Relaxed structures from a DFT study of these cases:
- an O vacancy with added 2 H near the interface of amorphous HfO2 on amorphous InGaZn4O7
- an O vacancy near the interface of amorphous HfO2 on amorphous InGaZn4O7

They can include metastable forms and reference structures, such as a clean host or a free molecule. Learned potentials proposed many of the starting structures, and made any amorphous part.

A periodic cell (Ga11H2Hf40In11O156Zn44, charge +4), relaxed in HSE06:
264
Lattice="11 0 0 0 11 0 0 0 26.5684" pbc="T T T"
O 4.357 8.546 0.214
O 10.966 7.089 0.611
O 2.848 6.417 0.847
In 1.464 2.441 0.856
O 6.803 8.852 0.921
O 9.715 9.463 0.901
Zn 0.21 10.698 1.021
Zn 7.431 7.003 1.096
Zn 5.933 1.696 1.357
O 1.123 4.383 1.428
O 6.28 5.461 1.351
Zn 2.84 8.345 1.484
In 7.962 10.425 1.575
O 5.17 10.877 1.59
O 1.832 9.905 1.764
O 10.903 1.441 2.022
Zn 4.554 5.96 1.955
Zn 3.357 0.007 2.25
Zn 10.23 8.011 2.173
O 7.805 1.244 2.493
O 2.619 1.854 2.546
Zn 5.556 9.018 2.484
O 5.498 3.143 2.558
O 8.991 3.876 2.644
Zn 7.032 4.246 2.687
Zn 1.829 5.572 2.654
Ga 9.351 2.115 2.834
O 8.658 7.014 2.824
O 4.278 7.663 2.924
O 3.517 5.208 3.586
O 7.103 9.715 3.595
Zn 1.022 1.512 3.674
In 3.865 3.058 3.753
In 9.36 5.382 4.001
O 0.443 6.139 3.969
O 10.351 8.922 4.078
O 4.052 10.567 4.117
Zn 5.933 0.134 4.339
Zn 8.277 8.364 4.269
O 10.092 1.649 4.548
O 7.382 4.864 4.61
Ga 3.761 6.903 4.619
O 2.29 8.214 4.658
Ga 0.525 7.768 4.925
O 5.257 2.037 5
Zn 10.252 10.694 5.034
O 1.956 2.972 5.089
O 1.305 0.091 5.189
Ga 2.796 9.909 5.197
Zn 6.621 3.316 5.429
Zn 1.232 4.806 5.459
O 5.225 7.332 5.667
O 10.284 4.601 5.886
O 8.472 7.249 5.918
Zn 6.726 6.109 6.043
O 2.719 5.941 6.088
Zn 9.734 2.717 6.202
Ga 1.581 1.62 6.303
O 8.952 10.37 6.398
O 6.09 10.789 6.365
Zn 4.883 1.329 6.734
Zn 5.387 8.959 6.672
O 7.873 2.372 6.799
O 5.648 4.496 6.788
O 0.394 7.54 6.759
O 3.285 9.349 6.967
Ga 7.686 0.508 7.058
O 3.041 1.084 7.232
Zn 3.88 4.911 7.204
In 9.803 6.15 7.322
Zn 8.474 8.718 7.258
O 0.11 1.769 7.378
Zn 2.334 7.457 7.374
H 0.644 9.334 7.718
O 7.889 5.465 8.021
O 6.527 8.399 8.245
In 6.75 3.684 8.428
Ga 2.759 10.601 8.373
O 5.341 2.109 8.457
O 0.964 9.882 8.455
O 2.901 4.184 8.682
O 7.569 0.264 8.854
O 3.456 7.157 8.94
O 10.723 5.286 8.965
O 9.214 8.239 8.983
Ga 0.282 1.126 9.132
Zn 3.46 2.407 9.19
Zn 4.739 8.495 9.428
H 10.248 3.373 9.482
In 7.001 6.599 9.524
O 2.052 0.977 9.635
O 4.171 10.339 9.57
Zn 1.252 4.315 9.717
Zn 5.684 0.716 9.781
O 10.892 2.809 9.937
O 5.625 5.001 9.938
In 7.621 9.465 10.036
O 10.095 0.203 10.186
In 10.828 9.196 10.243
In 3.685 5.634 10.335
O 7.515 3.176 10.413
Zn 8.282 1.366 10.484
Ga 10.237 6.129 10.517
O 0.528 7.352 10.808
O 6.08 8.053 10.813
O 4.256 2.02 10.985
O 8.446 6.254 11.014
O 6.888 0.11 11.224
Zn 5.691 3.386 11.358
O 2.349 4.432 11.379
In 3.289 0.016 11.54
O 9.012 9.088 11.585
O 1.599 9.797 11.594
Zn 8.431 4.397 11.705
O 10.473 4.726 11.785
Zn 10.725 2.783 11.988
Zn 2.02 7.952 11.996
O 3.737 6.844 12.141
Zn 2.809 2.733 12.315
Zn 9.497 10.828 12.296
O 9.092 1.733 12.357
O 4.698 9.805 12.54
Zn 8.312 7.576 12.648
Ga 5.129 8.019 12.65
O 1.055 1.928 13.004
O 5.154 4.139 13.068
Zn 6.326 10.874 13.054
Zn 0.225 5.71 13.295
O 3.66 1.028 13.445
O 6.554 7.123 13.429
O 8.172 4.191 13.596
Zn 3.55 5.28 13.585
O 1.376 7.241 13.662
O 6.502 1.74 13.816
Zn 0.983 0.113 13.896
Ga 8.236 2.373 13.946
O 9.573 6.773 13.94
O 10.24 10.118 13.899
Zn 6.48 5.168 13.994
O 2.942 3.426 14.217
O 7.203 9.651 14.296
Zn 10.771 8.293 14.385
Zn 4.026 10.36 14.642
Hf 4.768 2.342 14.678
O 10.863 4.351 14.719
O 4.513 8.313 14.672
O 2.108 9.839 14.88
Hf 1.192 2.886 15.029
O 9.27 1.565 15.215
O 3.083 5.882 15.407
Hf 2.533 7.818 15.382
Hf 8.755 10.375 15.434
Hf 9.224 5.368 15.478
O 7.237 5.973 15.647
Hf 6.51 7.932 15.556
O 1.007 1.066 15.703
O 4.747 0.779 15.995
O 5.085 3.877 15.979
O 0.632 7.806 16.126
O 8.483 8.396 16.144
O 8.177 3.82 16.248
O 7.541 0.48 16.597
O 10.355 9.989 16.559
O 1.913 3.471 16.805
O 5.294 6.591 17.014
O 5.852 9.153 17.014
Hf 1.358 10.407 16.958
Hf 3.411 4.832 17.143
O 2.893 8.86 17.14
Hf 8.735 2.118 17.248
O 9.766 6.074 17.251
Hf 6.562 4.728 17.405
Hf 10.164 8.08 17.518
Hf 5.821 0.134 17.689
O 1.984 0.827 18.139
O 10.223 3.54 18.065
Hf 4.449 7.981 18.197
O 10.129 1.033 18.299
O 7.207 2.866 18.321
O 2.973 6.344 18.411
Hf 0.892 2.4 18.549
O 4.848 4.272 18.487
O 0.394 9.445 18.629
O 7.597 5.817 18.772
O 8.776 8.68 18.948
O 7.433 0.276 19.047
O 4.69 9.931 18.957
O 5.077 1.513 19.24
Hf 9.464 5.108 19.242
O 2.26 3.865 19.269
O 0.315 6.947 19.377
Hf 9.311 10.634 19.593
O 5.578 7.471 19.861
Hf 4.136 3.249 20.097
Hf 1.79 5.707 20.171
Hf 7.136 1.971 20.335
Hf 7.62 7.721 20.314
O 8.596 3.615 20.387
Hf 1.026 8.78 20.412
O 0.567 2.017 20.522
O 2.358 10.33 20.567
Hf 4.315 10.976 20.577
O 10.883 4.715 20.749
O 2.659 7.574 20.819
O 8.917 1.113 20.875
O 8.927 6.408 20.938
O 5.85 3.417 21.118
O 10.815 10.326 21.067
O 3.286 1.684 21.165
O 3.547 5.007 21.235
O 8.29 9.509 21.314
O 6.105 0.514 21.473
Hf 9.946 2.716 21.594
Hf 4.657 7.355 21.714
Hf 1.543 0.731 21.825
O 4.665 9.426 21.91
O 10.902 7.95 22.1
O 6.671 7.96 22.195
O 1.354 5.881 22.386
Hf 10.163 5.881 22.482
O 7.812 2.5 22.698
O 5.708 5.866 22.726
Hf 6.526 10.018 22.744
Hf 9.829 9.825 22.86
O 10.81 1.131 22.953
O 1.704 3.218 22.993
Hf 6.496 4.036 22.98
O 1.605 9.688 22.972
O 10.256 3.913 23.203
Hf 2.93 4.641 23.177
O 8.236 5.454 23.437
O 3.549 7.211 23.432
Hf 1.532 7.696 23.431
O 8.232 10.824 23.614
O 4.587 3.436 23.653
O 2.374 0.946 23.757
O 8.818 8.209 23.812
Hf 7.072 7.036 24.122
O 5.688 0.533 24.279
Hf 0.487 2.43 24.492
O 10.982 6.68 24.532
O 6.01 8.843 24.546
Hf 7.717 1.471 24.663
O 10.769 9.625 24.735
Hf 4.025 1.835 24.862
Zn 9.069 4.098 24.879
Hf 1.823 10.394 24.941
O 7.133 3.532 24.978
O 2.499 5.578 24.972
O 9.501 2.035 25.123
O 5.567 6.103 25.347
O 2.137 8.38 25.28
Hf 3.858 7.103 25.52
O 2.338 2.84 25.605
Hf 9.855 8.048 25.637
O 10.899 4.067 25.703
O 3.626 10.963 25.793
O 8.227 6.907 25.909
O 0.819 0.802 26.055
Hf 5.512 10.124 26.084
Zn 5.878 4.343 26.27
Hf 0.986 5.575 26.326
O 7.19 0.409 26.404
O 5.042 2.568 26.398

A periodic cell (Ga11H2Hf40In11O156Zn44, charge +4), relaxed in HSE06:
264
Lattice="11 0 0 0 11 0 0 0 26.5684" pbc="T T T"
O 4.343 8.553 0.212
O 10.945 7.097 0.604
In 1.427 2.462 0.846
O 2.821 6.438 0.846
O 6.785 8.874 0.911
O 9.69 9.48 0.888
Zn 0.18 10.718 1.028
Zn 7.395 7.021 1.078
Zn 5.899 1.711 1.349
O 6.248 5.482 1.35
O 1.096 4.402 1.428
Zn 2.812 8.372 1.462
In 7.943 10.45 1.566
O 5.134 10.894 1.586
O 1.804 9.925 1.767
O 10.864 1.464 2.035
Zn 4.53 5.997 1.952
Zn 3.323 0.036 2.249
Zn 10.205 8.027 2.153
O 7.78 1.264 2.502
O 2.587 1.882 2.538
O 5.466 3.166 2.543
Zn 5.525 9.045 2.462
Zn 1.806 5.628 2.618
O 8.948 3.913 2.658
Zn 6.99 4.278 2.698
Ga 9.315 2.153 2.837
O 8.625 7.046 2.804
O 4.25 7.698 2.924
O 3.481 5.249 3.576
O 7.061 9.757 3.579
Zn 0.99 1.581 3.673
In 3.832 3.104 3.738
O 0.409 6.211 3.925
In 9.317 5.433 3.997
O 10.305 8.988 4.046
O 4.007 10.64 4.133
Zn 8.225 8.398 4.223
Zn 5.903 0.189 4.316
O 10.062 1.72 4.571
O 7.335 4.923 4.622
Ga 3.723 6.94 4.615
O 2.259 8.276 4.649
Ga 0.488 7.837 4.886
O 5.233 2.087 4.984
O 1.917 3.03 5.046
Zn 10.196 10.748 4.991
O 1.252 0.153 5.224
Ga 2.753 9.968 5.201
Zn 6.551 3.393 5.442
Zn 1.204 4.885 5.397
O 5.17 7.37 5.686
O 10.255 4.707 5.876
O 8.4 7.34 5.883
O 2.669 5.988 6.075
Zn 6.671 6.147 6.087
Zn 9.69 2.838 6.174
Ga 1.593 1.694 6.283
O 6.083 10.84 6.343
O 8.967 10.484 6.43
Zn 4.87 1.385 6.717
O 0.349 7.636 6.72
Zn 5.36 9.015 6.657
O 7.854 2.45 6.805
O 5.553 4.526 6.814
O 3.237 9.382 6.971
Ga 7.657 0.59 7.061
O 3.034 1.116 7.209
Zn 8.354 8.828 7.204
In 9.698 6.332 7.31
Zn 2.267 7.535 7.312
Zn 3.884 5.204 7.371
O 0.254 2.12 7.491
H 0.535 9.594 7.611
O 7.774 5.541 7.962
O 6.508 8.45 8.215
In 6.696 3.714 8.426
O 0.888 10.081 8.374
Ga 2.768 10.65 8.364
O 5.326 2.11 8.455
Zn 0.909 3.912 8.627
O 2.777 4.173 8.71
O 10.599 5.253 8.808
O 3.527 6.979 8.759
O 7.546 0.303 8.851
O 9.223 8.246 8.855
Ga 0.294 1.058 9.166
Zn 3.477 2.438 9.224
Zn 4.707 8.412 9.386
O 2.076 1.008 9.642
In 6.961 6.553 9.569
O 4.159 10.28 9.55
H 10.03 3.143 9.736
Zn 5.66 0.712 9.8
O 5.508 4.981 9.943
O 10.882 2.764 9.983
In 7.614 9.468 9.989
O 10.061 0.153 10.161
In 10.793 9.121 10.155
O 7.531 3.22 10.395
In 3.477 5.567 10.359
Zn 8.238 1.385 10.513
Ga 10.358 5.983 10.468
O 0.605 7.283 10.626
O 6.106 8.054 10.766
O 8.528 6.214 10.94
O 4.297 1.99 10.967
O 6.904 0.086 11.221
Zn 5.663 3.434 11.356
O 1.578 9.78 11.434
O 9.026 9.043 11.52
In 3.289 10.973 11.526
Zn 8.46 4.402 11.737
O 2.558 4.48 11.841
O 10.512 4.704 11.809
Zn 2.008 7.973 11.914
Zn 10.836 2.793 12.023
O 3.726 6.985 11.959
Zn 9.546 10.805 12.223
O 9.153 1.739 12.328
Zn 2.878 2.643 12.431
O 4.723 9.795 12.515
Zn 8.336 7.517 12.582
Ga 5.137 8.008 12.6
Zn 6.337 10.854 13.05
O 1.089 1.917 13.101
O 5.196 4.064 13.122
Zn 0.283 5.706 13.305
O 3.74 1.007 13.406
O 6.56 7.098 13.379
Zn 3.478 5.155 13.487
O 8.197 4.18 13.619
O 1.358 7.306 13.593
O 6.573 1.683 13.83
Ga 8.288 2.35 13.919
O 9.579 6.759 13.91
O 10.221 10.122 13.868
Zn 0.911 0.155 14.011
Zn 6.471 5.144 14.037
O 7.206 9.629 14.311
O 3.016 3.296 14.415
Zn 10.75 8.293 14.37
Zn 4.032 10.346 14.627
Hf 4.845 2.31 14.709
O 10.908 4.375 14.739
O 4.522 8.315 14.652
O 2.1 9.864 14.881
Hf 1.225 2.907 15.129
O 9.29 1.555 15.222
O 3.09 5.873 15.285
Hf 2.523 7.814 15.315
Hf 8.77 10.363 15.439
Hf 9.236 5.37 15.465
Hf 6.529 7.942 15.513
O 7.244 5.989 15.654
O 0.996 1.095 15.806
O 4.772 0.73 16.002
O 5.186 3.862 15.975
O 0.633 7.727 16.084
O 8.507 8.387 16.135
O 8.204 3.829 16.269
O 10.407 9.955 16.518
O 7.568 0.448 16.624
O 1.925 3.532 16.901
O 5.225 6.51 17
O 5.87 9.088 17.028
Hf 1.393 10.396 16.995
Hf 3.482 4.88 17.054
O 2.895 8.824 17.102
Hf 8.757 2.112 17.244
O 9.759 6.055 17.256
Hf 6.579 4.702 17.42
Hf 10.189 8.054 17.501
Hf 5.828 0.087 17.7
O 10.226 3.513 18.089
O 2.01 0.81 18.19
Hf 4.429 7.941 18.181
O 10.116 0.992 18.303
O 7.212 2.834 18.319
O 2.952 6.295 18.386
O 4.829 4.233 18.469
Hf 0.902 2.384 18.578
O 0.435 9.398 18.607
O 7.595 5.821 18.786
O 8.8 8.656 18.945
O 4.656 9.903 18.936
O 7.398 0.225 19.076
O 5.07 1.49 19.238
Hf 9.47 5.105 19.248
O 2.214 3.799 19.406
O 0.293 6.906 19.376
Hf 9.284 10.617 19.601
O 5.566 7.447 19.844
Hf 4.119 3.226 20.09
Hf 1.781 5.675 20.175
Hf 7.114 1.953 20.332
Hf 7.612 7.698 20.295
O 8.578 3.606 20.387
Hf 1.014 8.751 20.41
O 0.53 1.981 20.537
O 2.341 10.301 20.573
Hf 4.296 10.95 20.566
O 10.861 4.699 20.769
O 2.654 7.559 20.787
O 8.89 1.096 20.88
O 8.917 6.399 20.945
O 5.835 3.4 21.119
O 10.799 10.301 21.057
O 3.276 1.652 21.172
O 3.566 5.035 21.237
O 8.271 9.493 21.312
O 6.08 0.501 21.478
Hf 9.918 2.703 21.597
Hf 4.641 7.321 21.696
Hf 1.526 0.707 21.823
O 4.654 9.399 21.891
O 10.891 7.939 22.105
O 6.656 7.935 22.181
O 1.348 5.88 22.383
Hf 10.153 5.867 22.484
O 7.803 2.489 22.701
O 5.693 5.851 22.74
Hf 6.508 9.996 22.731
Hf 9.809 9.818 22.853
O 10.792 1.112 22.956
O 1.703 3.231 22.992
Hf 6.483 4.022 22.977
O 1.594 9.682 22.979
O 10.247 3.897 23.211
Hf 2.932 4.649 23.174
O 8.225 5.441 23.44
O 3.535 7.216 23.425
Hf 1.516 7.692 23.438
O 4.576 3.428 23.649
O 8.208 10.81 23.612
O 2.334 0.953 23.765
O 8.8 8.202 23.806
Hf 7.055 7.025 24.112
O 5.667 0.528 24.282
Hf 0.477 2.429 24.478
O 10.965 6.673 24.535
O 5.986 8.835 24.539
Hf 7.704 1.464 24.655
O 10.748 9.622 24.73
Hf 4 1.835 24.857
Zn 9.052 4.085 24.883
Hf 1.796 10.396 24.947
O 7.113 3.524 24.979
O 2.488 5.585 24.971
O 9.485 2.028 25.121
O 5.549 6.104 25.349
O 2.117 8.381 25.286
Hf 3.847 7.113 25.511
O 2.318 2.845 25.601
Hf 9.831 8.049 25.631
O 10.884 4.06 25.709
O 3.603 10.961 25.787
O 8.205 6.909 25.904
O 0.796 0.808 26.064
Hf 5.494 10.132 26.07
Zn 5.854 4.346 26.267
Hf 0.964 5.581 26.313
O 7.162 0.426 26.408
O 5.009 2.577 26.393

A periodic cell (Ga11H2Hf40In11O156Zn44, charge +2), relaxed in HSE06:
264
Lattice="11 0 0 0 11 0 0 0 26.5684" pbc="T T T"
O 4.361 8.568 0.194
O 10.921 7.129 0.592
In 1.455 2.506 0.82
O 2.826 6.475 0.817
O 9.685 9.532 0.842
O 6.773 8.925 0.935
Zn 0.172 10.773 1.015
Zn 7.375 7.063 1.108
O 6.205 5.516 1.332
Zn 5.89 1.769 1.401
O 1.123 4.444 1.422
Zn 2.838 8.402 1.476
O 5.146 10.947 1.548
In 7.947 10.507 1.563
O 1.831 9.981 1.662
O 10.863 1.562 1.977
Zn 4.494 6.027 1.981
Zn 10.114 8.043 2.125
Zn 3.323 0.097 2.212
O 7.81 1.401 2.342
O 2.596 1.94 2.516
Zn 5.527 9.109 2.5
O 5.405 3.218 2.572
O 8.911 4.079 2.706
Zn 6.939 4.331 2.718
Zn 1.718 5.627 2.71
Ga 9.315 2.32 2.76
O 8.522 7.16 2.803
O 4.246 7.749 2.933
Zn 0.982 1.747 3.649
O 3.439 5.324 3.6
O 7.072 9.88 3.583
In 3.798 3.163 3.793
O 0.335 6.288 3.926
O 10.297 9.103 3.917
O 3.997 10.628 4.061
In 9.131 5.6 4.154
Zn 8.213 8.543 4.35
Zn 5.838 0.185 4.394
O 10.053 1.856 4.475
O 7.145 4.888 4.639
Ga 3.674 6.998 4.649
O 2.23 8.348 4.62
Ga 0.446 7.938 4.786
Zn 10.232 10.904 4.765
O 5.156 2.054 5.026
O 1.933 3.122 5.018
O 1.276 0.265 5.149
Ga 2.745 10.04 5.186
Zn 6.469 3.361 5.51
Zn 1.087 4.95 5.492
O 8.433 7.13 5.664
O 5.133 7.391 5.712
O 10.171 4.79 5.917
O 2.546 6.093 6.12
Zn 6.578 6.126 6.121
Zn 9.652 2.901 6.173
O 9.005 10.488 6.177
Ga 1.601 1.774 6.277
O 6.057 10.803 6.395
O 0.182 7.922 6.618
Zn 4.838 1.349 6.781
O 7.801 2.402 6.755
Zn 5.393 8.952 6.823
O 5.38 4.497 6.894
O 3.241 9.47 6.925
Ga 7.703 0.503 6.966
O 2.988 1.137 7.259
O 0.237 2.338 7.334
Zn 2.136 7.693 7.312
In 9.517 6.505 7.353
Zn 10.122 9.481 7.376
Zn 3.721 5.28 7.492
H 0.142 10.834 7.874
O 7.639 5.568 7.984
Ga 2.764 10.572 8.435
O 5.252 2.068 8.542
In 6.586 3.713 8.459
O 6.283 8.35 8.45
Zn 0.581 3.854 8.696
O 10.709 5.563 8.747
O 7.693 0.278 8.766
O 3.407 6.968 8.768
O 9.379 8.378 8.785
O 2.563 4.181 8.856
O 1.585 9.075 9.001
Ga 0.163 1.033 9.114
Zn 3.314 2.411 9.193
H 2.116 8.391 9.44
O 1.967 0.862 9.595
In 6.79 6.519 9.642
O 4.195 10.308 9.641
Zn 5.771 0.606 9.676
Zn 4.62 8.35 9.704
O 10.548 2.605 9.82
In 7.679 9.404 9.859
O 5.334 4.993 10.024
O 10.128 0.006 10.293
Zn 8.34 1.442 10.402
O 7.356 3.193 10.42
In 3.276 5.601 10.413
In 10.829 9.063 10.36
Ga 10.337 5.983 10.476
O 8.491 6.16 10.882
O 4.016 2.15 11.031
O 0.566 7.248 10.974
O 6.258 8.075 10.952
O 6.953 0.085 11.121
Zn 5.548 3.422 11.367
O 3.742 7.404 11.536
O 8.974 8.967 11.519
In 3.344 0.068 11.56
Zn 8.496 4.307 11.637
Zn 10.792 2.628 11.736
O 10.522 4.607 11.704
O 1.584 9.96 11.921
O 2.446 4.77 12.142
Zn 2.034 8.091 12.146
Zn 9.44 10.746 12.239
O 9.088 1.68 12.311
Zn 2.747 2.765 12.429
Zn 8.285 7.449 12.541
Ga 5.169 8.051 12.608
O 4.754 9.855 12.607
O 1.033 1.919 12.98
Zn 6.417 10.861 12.968
Zn 0.573 5.496 13.117
O 5.149 4.034 13.192
O 6.526 7.039 13.408
O 3.722 1.019 13.458
O 8.209 4.154 13.552
O 1.436 7.183 13.714
Zn 1.046 10.928 13.715
O 6.562 1.667 13.837
Zn 3.503 5.023 13.817
Ga 8.285 2.333 13.891
O 9.561 6.703 13.868
O 10.207 10.025 13.864
Zn 6.514 5.114 13.959
Zn 10.746 8.168 14.315
O 7.178 9.598 14.271
O 2.931 3.212 14.444
O 4.492 8.164 14.601
Zn 4.068 10.311 14.593
Hf 4.811 2.254 14.713
O 10.932 4.325 14.654
O 2.197 9.761 14.894
Hf 1.099 2.72 15.014
O 9.322 1.563 15.195
Hf 9.272 5.306 15.356
Hf 2.564 7.746 15.41
Hf 8.744 10.347 15.371
O 3.043 5.784 15.524
Hf 6.511 7.86 15.511
O 0.969 0.874 15.597
O 7.261 5.917 15.612
O 4.762 0.696 16.015
O 5.058 3.801 16.057
O 0.627 7.939 16.12
O 8.463 8.363 16.106
O 8.188 3.787 16.225
O 7.539 0.471 16.548
O 10.252 10.004 16.607
O 1.795 3.329 16.832
Hf 1.306 10.292 16.873
O 5.373 6.58 17.006
O 5.832 9.115 16.957
Hf 8.726 2.091 17.221
Hf 3.347 4.644 17.205
O 9.806 6.043 17.153
O 2.897 8.76 17.179
Hf 6.575 4.714 17.371
Hf 10.086 8.052 17.456
Hf 5.843 0.069 17.663
O 1.926 0.713 18.079
O 10.223 3.512 18.064
Hf 4.473 7.92 18.184
O 10.128 1.031 18.301
O 7.218 2.847 18.314
O 2.988 6.246 18.403
Hf 0.881 2.307 18.523
O 4.873 4.254 18.523
O 0.322 9.386 18.628
O 7.651 5.798 18.748
O 8.738 8.642 18.923
O 7.468 0.258 19.011
O 4.745 9.863 18.963
O 5.078 1.472 19.218
O 2.307 3.806 19.217
Hf 9.517 5.088 19.197
O 0.311 6.865 19.376
Hf 9.334 10.592 19.559
O 5.597 7.409 19.86
Hf 4.165 3.209 20.107
Hf 1.824 5.664 20.138
Hf 7.171 1.952 20.304
Hf 7.632 7.672 20.303
O 8.62 3.599 20.372
Hf 1.031 8.737 20.371
O 0.602 1.983 20.521
O 2.372 10.283 20.536
Hf 4.331 10.94 20.55
O 10.912 4.665 20.739
O 2.69 7.542 20.751
O 8.945 1.085 20.852
O 8.95 6.377 20.933
O 10.845 10.304 21.047
O 5.879 3.384 21.114
O 3.303 1.636 21.168
O 3.549 4.964 21.23
O 8.318 9.483 21.29
O 6.128 0.486 21.436
Hf 9.973 2.699 21.565
Hf 4.662 7.353 21.701
Hf 1.559 0.68 21.813
O 4.672 9.413 21.906
O 10.918 7.952 22.084
O 6.679 7.958 22.181
O 1.366 5.892 22.373
Hf 10.192 5.857 22.457
O 7.831 2.497 22.684
O 5.721 5.859 22.694
Hf 6.542 10.013 22.729
Hf 9.832 9.831 22.826
O 10.825 1.114 22.937
O 1.721 3.242 22.986
Hf 6.519 4.034 22.967
O 1.648 9.689 22.973
O 10.269 3.9 23.185
Hf 2.945 4.658 23.18
O 8.254 5.46 23.442
O 3.543 7.205 23.415
Hf 1.524 7.701 23.437
O 4.604 3.445 23.637
O 8.242 10.838 23.577
O 2.361 0.963 23.753
O 8.807 8.233 23.796
Hf 7.074 7.042 24.11
O 5.694 0.549 24.241
Hf 0.51 2.43 24.466
O 10.966 6.695 24.525
O 6.016 8.854 24.529
Hf 7.729 1.476 24.644
O 10.782 9.629 24.698
Hf 4.04 1.844 24.844
Zn 9.091 4.093 24.865
Hf 1.827 10.408 24.946
O 7.143 3.542 24.967
O 2.482 5.601 24.965
O 9.514 2.05 25.102
O 5.555 6.109 25.309
O 2.135 8.389 25.277
Hf 3.852 7.119 25.52
O 2.365 2.856 25.582
Hf 9.828 8.087 25.622
O 10.931 4.073 25.697
O 3.636 10.977 25.763
O 8.186 6.967 25.912
O 0.816 0.836 26.029
Hf 5.524 10.142 26.071
O 7.216 0.384 26.336
Zn 5.878 4.369 26.261
Hf 0.974 5.627 26.324
O 5.064 2.579 26.378
